Relaxed structures: P63/mmc MoTe2(0001) on Fm-3m ZrO2(111)

1 cell of MoTe2(0001) on 1 of ZrO2(111), with [2-1-10] along [10-1]; the film is strained by +1.3% and +1.3% in the plane and −0.9% along its normal. The learned potential PET-MAD placed the film on the substrate, for up to three pairs of terminations. DFT then relaxed up to 6 Å on each side of the interface, with the rest of the substrate held and the rest of the film rigid, and the same atoms of each slab alone.

The strained slab of P63/mmc MoTe2(0001) alone (4 Mo and 8 Te atoms), relaxed in r2SCAN+rVV10:
12
Lattice="3.5926 0 0 -1.7963 3.1113 0 0 0 38.4" pbc="T T F"
Te -0.004 0.008 6.928
Mo -0.004 2.084 8.705
Te -0.003 0.009 10.483
Te -0.009 2.085 13.882
Mo 3.583 0.01 15.664
Te -0.01 2.084 17.444
Te 3.583 0.013 20.941
Mo -0.009 2.087 22.722
Te 3.583 0.013 24.503
Te -0.013 2.09 27.919
Mo 3.578 0.015 29.696
Te -0.013 2.088 31.472
